Relaxed crystal structures

ZnSnSb2 (I-42d), relaxed in HSEsol:
{"group": "I-42d", "cell": {"a": 6.251, "c": 12.544}, "sites": [["Zn", "4a", 0, 0, 0], ["Sn", "4b", 0, 0, 0.5], ["Sb", "8d", 0.2264, 0.25, 0.125]]}

PtZn15Sn16Sb32 (P-4), relaxed in HSEsol:
{"group": "P-4", "cell": {"a": 12.479, "c": 12.642}, "sites": [["Pt", "1a", 0, 0, 0], ["Zn", "1c", 0.5, 0.5, 0], ["Zn", "2g", 0, 0.5, 0.0011], ["Zn", "4h", 0.0015, 0.2515, 0.7484], ["Zn", "4h", 0.2491, 0.5008, 0.2485], ["Zn", "4h", 0.251, 0.2518, 0.4998], ["Sn", "1b", 0, 0, 0.5], ["Sn", "1d", 0.5, 0.5, 0.5], ["Sn", "2g", 0, 0.5, 0.5012], ["Sn", "4h", 0.0017, 0.2486, 0.2512], ["Sn", "4h", 0.2456, 0.7538, 0.9977], ["Sn", "4h", 0.2509, 0.4998, 0.7517], ["Sb", "4h", 0.1047, 0.8798, 0.8736], ["Sb", "4h", 0.1137, 0.3746, 0.8762], ["Sb", "4h", 0.1238, 0.6162, 0.1249], ["Sb", "4h", 0.1259, 0.1368, 0.6239], ["Sb", "4h", 0.1269, 0.636, 0.6257], ["Sb", "4h", 0.1371, 0.3764, 0.3756], ["Sb", "4h", 0.3638, 0.6242, 0.3739], ["Sb", "4h", 0.3733, 0.3861, 0.1241]]}

IrZn15Sn16Sb32 (P-4), relaxed in HSEsol:
{"group": "P-4", "cell": {"a": 12.465, "c": 12.673}, "sites": [["Ir", "1a", 0, 0, 0], ["Zn", "1c", 0.5, 0.5, 0], ["Zn", "2g", 0, 0.5, 0.0015], ["Zn", "4h", 0.004, 0.2533, 0.7468], ["Zn", "4h", 0.2489, 0.5006, 0.2483], ["Zn", "4h", 0.2517, 0.2526, 0.4996], ["Sn", "1b", 0, 0, 0.5], ["Sn", "1d", 0.5, 0.5, 0.5], ["Sn", "2g", 0, 0.5, 0.5016], ["Sn", "4h", 0.0005, 0.2483, 0.2525], ["Sn", "4h", 0.2435, 0.7558, 0.9985], ["Sn", "4h", 0.2519, 0.5, 0.752], ["Sb", "4h", 0.1, 0.8827, 0.8719], ["Sb", "4h", 0.1139, 0.3753, 0.8762], ["Sb", "4h", 0.1234, 0.6166, 0.1252], ["Sb", "4h", 0.126, 0.1374, 0.6225], ["Sb", "4h", 0.1275, 0.6361, 0.626], ["Sb", "4h", 0.1372, 0.3764, 0.3757], ["Sb", "4h", 0.3638, 0.6236, 0.3735], ["Sb", "4h", 0.372, 0.3856, 0.1231]]}

NiZn15Sn16Sb32 (P-4), no spin, relaxed in HSEsol:
{"group": "P-4", "cell": {"a": 12.459, "c": 12.606}, "sites": [["Ni", "1a", 0, 0, 0], ["Zn", "1c", 0.5, 0.5, 0], ["Zn", "2g", 0, 0.5, 0.0011], ["Zn", "4h", -0.0008, 0.2479, 0.752], ["Zn", "4h", 0.2491, 0.5004, 0.2487], ["Zn", "4h", 0.2504, 0.251, 0.5], ["Sn", "1b", 0, 0, 0.5], ["Sn", "1d", 0.5, 0.5, 0.5], ["Sn", "2g", 0, 0.5, 0.5013], ["Sn", "4h", 0.0026, 0.2465, 0.249], ["Sn", "4h", 0.2448, 0.7544, 0.9978], ["Sn", "4h", 0.2504, 0.4999, 0.7513], ["Sb", "4h", 0.1013, 0.8849, 0.8811], ["Sb", "4h", 0.1134, 0.3742, 0.876], ["Sb", "4h", 0.1239, 0.6159, 0.1253], ["Sb", "4h", 0.1252, 0.1368, 0.6249], ["Sb", "4h", 0.126, 0.6372, 0.6263], ["Sb", "4h", 0.1368, 0.3754, 0.3751], ["Sb", "4h", 0.3636, 0.6244, 0.3741], ["Sb", "4h", 0.373, 0.3854, 0.124]]}

Zn15Sn16CSb32 (P-4), relaxed in HSEsol:
{"group": "P-4", "cell": {"a": 12.494, "c": 12.531}, "sites": [["Zn", "1a", 0, 0, 0], ["Zn", "2g", 0, 0.5, 0.0012], ["Zn", "4h", 0.0009, 0.2497, 0.2511], ["Zn", "4h", 0.2495, 0.7496, 0.5019], ["Zn", "4h", 0.2555, 0.4972, 0.7556], ["Sn", "1b", 0, 0, 0.5], ["Sn", "1d", 0.5, 0.5, 0.5], ["Sn", "2g", 0, 0.5, 0.5019], ["Sn", "4h", 0.0001, 0.7503, 0.7498], ["Sn", "4h", 0.253, 0.746, 0.0004], ["Sn", "4h", 0.2545, 0.5001, 0.2453], ["C", "1c", 0.5, 0.5, 0], ["Sb", "4h", 0.1139, 0.6252, 0.1258], ["Sb", "4h", 0.1152, 0.1263, 0.125], ["Sb", "4h", 0.1247, 0.386, 0.8758], ["Sb", "4h", 0.1253, 0.8634, 0.3758], ["Sb", "4h", 0.127, 0.3643, 0.3737], ["Sb", "4h", 0.1393, 0.6242, 0.6294], ["Sb", "4h", 0.3638, 0.3744, 0.6246], ["Sb", "4h", 0.389, 0.6001, 0.8905]]}

AuZn15Sn16Sb32 (P-4), no spin, relaxed in HSEsol:
{"group": "P-4", "cell": {"a": 12.527, "c": 12.592}, "sites": [["Au", "1a", 0, 0, 0], ["Zn", "1c", 0.5, 0.5, 0], ["Zn", "2g", 0, 0.5, 0.0002], ["Zn", "4h", -0.0003, 0.2507, 0.7494], ["Zn", "4h", 0.2496, 0.5004, 0.2497], ["Zn", "4h", 0.2497, 0.2503, 0.5004], ["Sn", "1b", 0, 0, 0.5], ["Sn", "1d", 0.5, 0.5, 0.5], ["Sn", "2g", 0, 0.5, 0.5005], ["Sn", "4h", 0.0017, 0.25, 0.25], ["Sn", "4h", 0.2494, 0.7503, 0.9984], ["Sn", "4h", 0.25, 0.5, 0.7506], ["Sb", "4h", 0.1129, 0.8742, 0.8737], ["Sb", "4h", 0.1139, 0.3745, 0.8755], ["Sb", "4h", 0.1247, 0.6146, 0.1249], ["Sb", "4h", 0.1253, 0.1357, 0.6255], ["Sb", "4h", 0.1256, 0.6361, 0.6247], ["Sb", "4h", 0.1365, 0.3758, 0.3757], ["Sb", "4h", 0.3639, 0.625, 0.3747], ["Sb", "4h", 0.3752, 0.3868, 0.1251]]}

AuZn15Sn16Sb32 (P-4), relaxed in PBEsol:
{"group": "P-4", "cell": {"a": 12.553, "c": 12.614}, "sites": [["Au", "1a", 0, 0, 0], ["Zn", "1c", 0.5, 0.5, 0], ["Zn", "2g", 0, 0.5, 0.0004], ["Zn", "4h", 0.0006, 0.2514, 0.749], ["Zn", "4h", 0.2493, 0.5004, 0.2501], ["Zn", "4h", 0.2497, 0.2501, 0.4999], ["Sn", "1b", 0, 0, 0.5], ["Sn", "1d", 0.5, 0.5, 0.5], ["Sn", "2g", 0, 0.5, 0.5007], ["Sn", "4h", 0.0018, 0.2497, 0.2498], ["Sn", "4h", 0.2504, 0.5, 0.7506], ["Sn", "4h", 0.2499, 0.7498, 0.9981], ["Sb", "4h", 0.1099, 0.8733, 0.8736], ["Sb", "4h", 0.1114, 0.3747, 0.8758], ["Sb", "4h", 0.1254, 0.1385, 0.6254], ["Sb", "4h", 0.1248, 0.612, 0.1249], ["Sb", "4h", 0.1255, 0.6388, 0.625], ["Sb", "4h", 0.1388, 0.3758, 0.3758], ["Sb", "4h", 0.3608, 0.6252, 0.375], ["Sb", "4h", 0.3752, 0.3904, 0.1252]]}

AgZn15Sn16Sb32 (P-4), relaxed in PBEsol:
{"group": "P-4", "cell": {"a": 12.555, "c": 12.614}, "sites": [["Ag", "1a", 0, 0, 0], ["Zn", "1c", 0.5, 0.5, 0], ["Zn", "2g", 0, 0.5, 0.0002], ["Zn", "4h", 0.0003, 0.2512, 0.7491], ["Zn", "4h", 0.2494, 0.4995, 0.25], ["Zn", "4h", 0.2496, 0.75, 0.5], ["Sn", "1b", 0, 0, 0.5], ["Sn", "1d", 0.5, 0.5, 0.5], ["Sn", "2g", 0, 0.5, 0.5005], ["Sn", "4h", 0.0018, 0.7499, 0.2502], ["Sn", "4h", 0.2501, 0.2504, 0.9979], ["Sn", "4h", 0.2501, 0.5001, 0.7506], ["Sb", "4h", 0.1114, 0.1271, 0.8729], ["Sb", "4h", 0.1113, 0.6256, 0.8757], ["Sb", "4h", 0.1254, 0.3613, 0.6247], ["Sb", "4h", 0.1248, 0.3881, 0.1248], ["Sb", "4h", 0.1252, 0.8614, 0.6255], ["Sb", "4h", 0.1389, 0.6242, 0.3758], ["Sb", "4h", 0.3609, 0.3748, 0.375], ["Sb", "4h", 0.3756, 0.6096, 0.1253]]}

RuZn15Sn16Sb32 (P-4), relaxed in PBEsol:
{"group": "P-4", "cell": {"a": 12.54, "c": 12.606}, "sites": [["Ru", "1a", 0, 0, 0], ["Zn", "1c", 0.5, 0.5, 0], ["Zn", "2g", 0, 0.5, 0.002], ["Zn", "4h", 0.0042, 0.2522, 0.7489], ["Zn", "4h", 0.2491, 0.5001, 0.2515], ["Zn", "4h", 0.2502, 0.2508, 0.4987], ["Sn", "1b", 0, 0, 0.5], ["Sn", "1d", 0.5, 0.5, 0.5], ["Sn", "2g", 0, 0.5, 0.5024], ["Sn", "4h", 0.0015, 0.2471, 0.2484], ["Sn", "4h", 0.2481, 0.7505, 0.9991], ["Sn", "4h", 0.252, 0.4999, 0.7514], ["Sb", "4h", 0.1004, 0.8773, 0.8793], ["Sb", "4h", 0.1119, 0.3758, 0.8768], ["Sb", "4h", 0.1246, 0.6124, 0.1261], ["Sb", "4h", 0.126, 0.1387, 0.6244], ["Sb", "4h", 0.1263, 0.6394, 0.6273], ["Sb", "4h", 0.1376, 0.3751, 0.3756], ["Sb", "4h", 0.3605, 0.625, 0.3754], ["Sb", "4h", 0.3737, 0.3907, 0.1249]]}

OsZn15Sn16Sb32 (P-4), relaxed in PBEsol:
{"group": "P-4", "cell": {"a": 12.545, "c": 12.613}, "sites": [["Os", "1a", 0, 0, 0], ["Zn", "1c", 0.5, 0.5, 0], ["Zn", "2g", 0, 0.5, 0.0023], ["Zn", "4h", 0.0052, 0.2531, 0.7482], ["Zn", "4h", 0.2493, 0.5001, 0.2517], ["Zn", "4h", 0.2504, 0.2511, 0.4984], ["Sn", "1b", 0, 0, 0.5], ["Sn", "1d", 0.5, 0.5, 0.5], ["Sn", "2g", 0, 0.5, 0.5025], ["Sn", "4h", 0.0013, 0.2472, 0.2486], ["Sn", "4h", 0.2482, 0.7501, 0.9994], ["Sn", "4h", 0.2523, 0.5, 0.7514], ["Sb", "4h", 0.0998, 0.8765, 0.8788], ["Sb", "4h", 0.1121, 0.376, 0.8769], ["Sb", "4h", 0.1247, 0.6123, 0.1264], ["Sb", "4h", 0.1262, 0.1388, 0.624], ["Sb", "4h", 0.1264, 0.6392, 0.6273], ["Sb", "4h", 0.1374, 0.3753, 0.3756], ["Sb", "4h", 0.3605, 0.625, 0.3755], ["Sb", "4h", 0.3736, 0.3908, 0.1248]]}

Zn15Sn16BSb32 (P-4), relaxed in HSEsol:
{"group": "P-4", "cell": {"a": 12.497, "c": 12.571}, "sites": [["Zn", "1a", 0, 0, 0], ["Zn", "2g", 0, 0.5, 0.0011], ["Zn", "4h", 0.0018, 0.2495, 0.2503], ["Zn", "4h", 0.2489, 0.7501, 0.5017], ["Zn", "4h", 0.2544, 0.4977, 0.7539], ["Sn", "1b", 0, 0, 0.5], ["Sn", "1d", 0.5, 0.5, 0.5], ["Sn", "2g", 0, 0.5, 0.5005], ["Sn", "4h", 0.0008, 0.7503, 0.7499], ["Sn", "4h", 0.254, 0.7455, 0.0022], ["Sn", "4h", 0.2546, 0.5008, 0.2464], ["B", "1c", 0.5, 0.5, 0], ["Sb", "4h", 0.1138, 0.6249, 0.1263], ["Sb", "4h", 0.1168, 0.1276, 0.1234], ["Sb", "4h", 0.1244, 0.3866, 0.8748], ["Sb", "4h", 0.1248, 0.8636, 0.375], ["Sb", "4h", 0.128, 0.3641, 0.3726], ["Sb", "4h", 0.1387, 0.6245, 0.6283], ["Sb", "4h", 0.3631, 0.3746, 0.624], ["Sb", "4h", 0.3881, 0.6004, 0.8882]]}

Zn15Sn16BSb32 (P-4), relaxed in PBEsol:
{"group": "P-4", "cell": {"a": 12.512, "c": 12.563}, "sites": [["Zn", "1a", 0, 0, 0], ["Zn", "2g", 0, 0.5, 0.0008], ["Zn", "4h", 0.0011, 0.2493, 0.2507], ["Zn", "4h", 0.2492, 0.7499, 0.5014], ["Zn", "4h", 0.2551, 0.4972, 0.7546], ["Sn", "1b", 0, 0, 0.5], ["Sn", "1d", 0.5, 0.5, 0.5], ["Sn", "2g", 0, 0.5, 0.5012], ["Sn", "4h", 0.0006, 0.7501, 0.7497], ["Sn", "4h", 0.2531, 0.7461, 0.0023], ["Sn", "4h", 0.2537, 0.5016, 0.2462], ["B", "1c", 0.5, 0.5, 0], ["Sb", "4h", 0.1098, 0.6253, 0.126], ["Sb", "4h", 0.1132, 0.1271, 0.1241], ["Sb", "4h", 0.1241, 0.3893, 0.875], ["Sb", "4h", 0.125, 0.8607, 0.3754], ["Sb", "4h", 0.1272, 0.3614, 0.3731], ["Sb", "4h", 0.1422, 0.624, 0.6285], ["Sb", "4h", 0.3604, 0.3745, 0.6239], ["Sb", "4h", 0.3873, 0.5984, 0.8878]]}

RhZn15Sn16Sb32 (P-4), relaxed in HSEsol:
{"group": "P-4", "cell": {"a": 12.455, "c": 12.675}, "sites": [["Rh", "1a", 0, 0, 0], ["Zn", "1c", 0.5, 0.5, 0], ["Zn", "2g", 0, 0.5, 0.0015], ["Zn", "4h", 0.0028, 0.2521, 0.7473], ["Zn", "4h", 0.249, 0.5007, 0.2479], ["Zn", "4h", 0.2518, 0.2527, 0.4995], ["Sn", "1b", 0, 0, 0.5], ["Sn", "1d", 0.5, 0.5, 0.5], ["Sn", "2g", 0, 0.5, 0.5016], ["Sn", "4h", 0.0008, 0.2483, 0.2528], ["Sn", "4h", 0.243, 0.7565, 0.9979], ["Sn", "4h", 0.2515, 0.4998, 0.7522], ["Sb", "4h", 0.1005, 0.8837, 0.8716], ["Sb", "4h", 0.1135, 0.3747, 0.8762], ["Sb", "4h", 0.1233, 0.6169, 0.125], ["Sb", "4h", 0.1261, 0.1377, 0.6224], ["Sb", "4h", 0.1274, 0.636, 0.6261], ["Sb", "4h", 0.1374, 0.3767, 0.3757], ["Sb", "4h", 0.3638, 0.6237, 0.3734], ["Sb", "4h", 0.372, 0.3851, 0.123]]}

PdZn15Sn16Sb32 (P-4), relaxed in HSEsol:
{"group": "P-4", "cell": {"a": 12.477, "c": 12.642}, "sites": [["Pd", "1a", 0, 0, 0], ["Zn", "1c", 0.5, 0.5, 0], ["Zn", "2g", 0, 0.5, 0.0008], ["Zn", "4h", 0.0003, 0.2504, 0.7492], ["Zn", "4h", 0.2493, 0.5008, 0.2486], ["Zn", "4h", 0.2507, 0.2515, 0.4997], ["Sn", "1b", 0, 0, 0.5], ["Sn", "1d", 0.5, 0.5, 0.5], ["Sn", "2g", 0, 0.5, 0.5014], ["Sn", "4h", 0.0019, 0.249, 0.2513], ["Sn", "4h", 0.246, 0.7535, 0.9975], ["Sn", "4h", 0.2505, 0.4996, 0.7516], ["Sb", "4h", 0.1067, 0.8799, 0.8738], ["Sb", "4h", 0.1135, 0.3741, 0.8762], ["Sb", "4h", 0.124, 0.6159, 0.1248], ["Sb", "4h", 0.1257, 0.1368, 0.6242], ["Sb", "4h", 0.1265, 0.6362, 0.6258], ["Sb", "4h", 0.137, 0.3767, 0.3758], ["Sb", "4h", 0.3637, 0.6245, 0.3741], ["Sb", "4h", 0.3737, 0.3862, 0.1242]]}

CuZn15Sn16Sb32 (P-4), relaxed in HSEsol:
{"group": "P-4", "cell": {"a": 12.51, "c": 12.562}, "sites": [["Cu", "1a", 0, 0, 0], ["Zn", "1c", 0.5, 0.5, 0], ["Zn", "2g", 0, 0.5, 0.0003], ["Zn", "4h", 0.0019, 0.248, 0.752], ["Zn", "4h", 0.2497, 0.4999, 0.2495], ["Zn", "4h", 0.2496, 0.7501, 0.5004], ["Sn", "1b", 0, 0, 0.5], ["Sn", "1d", 0.5, 0.5, 0.5], ["Sn", "2g", 0, 0.5, 0.5006], ["Sn", "4h", 0.0019, 0.7515, 0.249], ["Sn", "4h", 0.2479, 0.2485, 0.9984], ["Sn", "4h", 0.2497, 0.5001, 0.7505], ["Sb", "4h", 0.1093, 0.1203, 0.8791], ["Sb", "4h", 0.1136, 0.6258, 0.8754], ["Sb", "4h", 0.1251, 0.3632, 0.6255], ["Sb", "4h", 0.1247, 0.3854, 0.1252], ["Sb", "4h", 0.1248, 0.8639, 0.6258], ["Sb", "4h", 0.1364, 0.6249, 0.3752], ["Sb", "4h", 0.3637, 0.375, 0.3747], ["Sb", "4h", 0.3747, 0.6141, 0.1247]]}
